Relaxed structures: MgZn2P2

Films of MgZn2P2 with (11-20) faces were cut to different thicknesses. Each has the bulk's composition, and bare surfaces. Indices refer to the conventional cell of the ordered crystal (P-3m1). The in-plane lattice was held at the bulk's, and all atoms relaxed.

MgZn2P2 (P-3m1), relaxed in PBEsol (Quantum ESPRESSO):
{"group": "P-3m1", "cell": {"a": 3.898, "c": 6.431}, "sites": [["Mg", "1a", 0, 0, 0], ["P", "2d", "1/3", "2/3", 0.7581], ["Zn", "2d", "1/3", "2/3", 0.3688]]}

The (11-20) surface of MgZn2P2 (P-3m1), 3.9 Å film, relaxed in HSE06 (our DFT code):
10
Lattice="6.4883 0 0 0 6.8309 0 0 0 14.951" pbc="T T F"
P 1.623 1.234 6.358
P 4.865 5.597 6.358
Zn 4.048 1.016 6.706
Zn 2.44 5.815 6.706
Mg 0 3.415 7.062
Mg 0 0 7.889
Zn 2.44 2.4 8.245
Zn 4.048 4.431 8.245
P 4.865 2.181 8.593
P 1.623 4.65 8.593

The (11-20) surface of MgZn2P2 (P-3m1), 3.9 Å film, relaxed in PBEsol (Quantum ESPRESSO):
10
Lattice="6.431 0 0 0 6.751 0 0 0 14.951" pbc="T T F"
P 1.613 1.213 6.333
P 4.818 5.538 6.333
Zn 4.013 1.001 6.743
Zn 2.418 5.75 6.743
Mg 0 3.375 7.041
Mg 0 0 7.91
Zn 2.418 2.374 8.208
Zn 4.013 4.377 8.208
P 4.818 2.163 8.618
P 1.613 4.588 8.618

The (11-20) surface of MgZn2P2 (P-3m1), 3.9 Å film, relaxed in r2SCAN (our DFT code):
10
Lattice="6.4855 0 0 0 6.7912 0 0 0 14.951" pbc="T T F"
P 1.632 1.226 6.351
P 4.854 5.566 6.351
Zn 4.037 0.995 6.742
Zn 2.448 5.796 6.742
Mg 0 3.396 7.065
Mg 0 0 7.886
Zn 2.448 2.4 8.209
Zn 4.037 4.391 8.209
P 4.854 2.17 8.6
P 1.632 4.621 8.6

The (11-20) surface of MgZn2P2 (P-3m1), 5.9 Å film, relaxed in HSE06 (our DFT code):
15
Lattice="6.4883 0 0 0 6.8309 0 0 0 16.9021" pbc="T T F"
P 1.675 1.253 6.313
P 4.813 5.577 6.313
Zn 4.063 0.997 6.59
Zn 2.425 5.834 6.59
Mg 0 3.415 6.758
Mg 0 0 8.451
Zn 2.29 2.152 8.451
P 4.905 2.301 8.451
P 1.584 4.53 8.451
Zn 4.198 4.679 8.451
Mg 0 3.415 10.144
Zn 4.063 0.997 10.312
Zn 2.425 5.834 10.312
P 1.675 1.253 10.589
P 4.813 5.577 10.589

The (11-20) surface of MgZn2P2 (P-3m1), 5.9 Å film, relaxed in PBEsol (Quantum ESPRESSO):
15
Lattice="6.431 0 0 0 6.751 0 0 0 16.9021" pbc="T T F"
P 1.656 1.226 6.316
P 4.775 5.525 6.316
Zn 4.019 0.997 6.622
Zn 2.412 5.754 6.622
Mg 0 3.375 6.73
Mg 0 0 8.451
Zn 2.259 2.108 8.451
P 4.845 2.294 8.451
P 1.586 4.457 8.451
Zn 4.172 4.643 8.451
Mg 0 3.375 10.173
Zn 4.019 0.997 10.28
Zn 2.412 5.754 10.28
P 1.656 1.226 10.586
P 4.775 5.525 10.586

The (11-20) surface of MgZn2P2 (P-3m1), 5.9 Å film, relaxed in r2SCAN (our DFT code):
15
Lattice="6.4855 0 0 0 6.7912 0 0 0 16.9021" pbc="T T F"
P 1.681 1.24 6.324
P 4.804 5.551 6.324
Zn 4.046 0.989 6.625
Zn 2.44 5.802 6.625
Mg 0 3.396 6.747
Mg 0 0 8.451
Zn 2.282 2.142 8.451
P 4.896 2.292 8.451
P 1.589 4.499 8.451
Zn 4.203 4.649 8.451
Mg 0 3.396 10.155
Zn 4.046 0.989 10.277
Zn 2.44 5.802 10.277
P 1.681 1.24 10.578
P 4.804 5.551 10.578

The (11-20) surface of MgZn2P2 (P-3m1), 7.8 Å film, relaxed in HSE06 (our DFT code):
20
Lattice="6.4883 0 0 0 6.8309 0 0 0 18.8531" pbc="T T F"
P 1.629 1.227 6.341
P 4.859 5.604 6.341
Zn 4.024 1.02 6.629
Zn 2.464 5.811 6.629
Mg 0 3.415 6.821
Mg 0 0 8.135
Zn 2.34 2.265 8.393
P 4.908 2.268 8.441
P 1.58 4.563 8.441
Zn 4.149 4.566 8.393
P 1.58 1.148 10.412
P 4.908 5.683 10.412
Zn 4.149 1.151 10.46
Zn 2.34 5.68 10.46
Mg 0 3.415 10.718
Mg 0 0 12.032
Zn 2.464 2.396 12.225
Zn 4.024 4.435 12.225
P 4.859 2.189 12.512
P 1.629 4.642 12.512

The (11-20) surface of MgZn2P2 (P-3m1), 7.8 Å film, relaxed in PBEsol (Quantum ESPRESSO):
20
Lattice="6.431 0 0 0 6.751 0 0 0 18.8531" pbc="T T F"
P 1.627 1.208 6.357
P 4.804 5.543 6.357
Zn 3.995 1.011 6.685
Zn 2.436 5.74 6.685
Mg 0 3.375 6.801
Mg 0 0 8.191
Zn 2.339 2.235 8.401
Zn 4.092 4.516 8.401
P 4.875 2.259 8.476
P 1.556 4.492 8.476
P 1.556 1.117 10.377
P 4.875 5.634 10.377
Zn 4.092 1.14 10.452
Zn 2.339 5.611 10.452
Mg 0 3.375 10.663
Mg 0 0 12.052
Zn 2.436 2.365 12.168
Zn 3.995 4.386 12.168
P 4.804 2.168 12.496
P 1.627 4.583 12.496

The (11-20) surface of MgZn2P2 (P-3m1), 7.8 Å film, relaxed in r2SCAN (our DFT code):
20
Lattice="6.4855 0 0 0 6.7912 0 0 0 18.8531" pbc="T T F"
P 1.642 1.218 6.356
P 4.843 5.574 6.356
Zn 4.013 1.007 6.674
Zn 2.473 5.785 6.674
Mg 0 3.396 6.824
Mg 0 0 8.146
Zn 2.346 2.254 8.397
Zn 4.14 4.537 8.397
P 4.901 2.259 8.457
P 1.585 4.532 8.457
P 1.585 1.137 10.396
P 4.901 5.655 10.396
Zn 4.14 1.142 10.456
Zn 2.346 5.65 10.456
Mg 0 3.396 10.707
Mg 0 0 12.029
Zn 2.473 2.389 12.179
Zn 4.013 4.402 12.179
P 4.843 2.178 12.497
P 1.642 4.613 12.497

The (11-20) surface of MgZn2P2 (P-3m1), 9.8 Å film, relaxed in HSE06 (our DFT code):
25
Lattice="6.4883 0 0 0 6.8309 0 0 0 20.8042" pbc="T T F"
P 1.644 1.231 6.318
P 4.845 5.6 6.318
Zn 4.036 1.013 6.607
Zn 2.452 5.818 6.607
Mg 0 3.415 6.78
Mg 0 0 8.189
Zn 2.335 2.227 8.4
P 4.915 2.286 8.43
P 1.574 4.545 8.43
Zn 4.154 4.604 8.4
P 1.581 1.15 10.402
Zn 4.106 1.101 10.402
Mg 0 3.415 10.402
Zn 2.382 5.73 10.402
P 4.907 5.681 10.402
Zn 2.335 2.227 12.404
P 4.915 2.286 12.374
P 1.574 4.545 12.374
Zn 4.154 4.604 12.404
Mg 0 0 12.615
Mg 0 3.415 14.024
Zn 4.036 1.013 14.197
Zn 2.452 5.818 14.197
P 1.644 1.231 14.486
P 4.845 5.6 14.486

The (11-20) surface of MgZn2P2 (P-3m1), 9.8 Å film, relaxed in PBEsol (Quantum ESPRESSO):
25
Lattice="6.431 0 0 0 6.751 0 0 0 20.8042" pbc="T T F"
P 1.636 1.211 6.339
P 4.795 5.54 6.339
Zn 4 1.007 6.661
Zn 2.431 5.744 6.661
Mg 0 3.375 6.771
Mg 0 0 8.234
Zn 2.316 2.19 8.421
Zn 4.115 4.561 8.421
P 4.865 2.271 8.463
P 1.566 4.48 8.463
P 1.547 1.113 10.402
Zn 4.032 1.102 10.402
Mg 0 3.375 10.402
Zn 2.399 5.649 10.402
P 4.884 5.638 10.402
P 4.865 2.271 12.341
P 1.566 4.48 12.341
Zn 2.316 2.19 12.383
Zn 4.115 4.561 12.383
Mg 0 0 12.57
Mg 0 3.375 14.033
Zn 4 1.007 14.143
Zn 2.431 5.744 14.143
P 1.636 1.211 14.465
P 4.795 5.54 14.465

The (11-20) surface of MgZn2P2 (P-3m1), 9.8 Å film, relaxed in r2SCAN (our DFT code):
25
Lattice="6.4855 0 0 0 6.7912 0 0 0 20.8042" pbc="T T F"
P 1.654 1.221 6.339
P 4.831 5.57 6.339
Zn 4.022 1.002 6.656
Zn 2.463 5.79 6.656
Mg 0 3.396 6.785
Mg 0 0 8.204
Zn 2.335 2.215 8.412
P 4.904 2.276 8.446
P 1.581 4.515 8.446
Zn 4.151 4.576 8.412
P 1.589 1.138 10.402
Zn 4.091 1.099 10.402
Mg 0 3.396 10.402
Zn 2.395 5.692 10.402
P 4.897 5.654 10.402
Zn 2.335 2.215 12.392
P 4.904 2.276 12.358
P 1.581 4.515 12.358
Zn 4.151 4.576 12.392
Mg 0 0 12.6
Mg 0 3.396 14.019
Zn 4.022 1.002 14.148
Zn 2.463 5.79 14.148
P 1.654 1.221 14.465
P 4.831 5.57 14.465
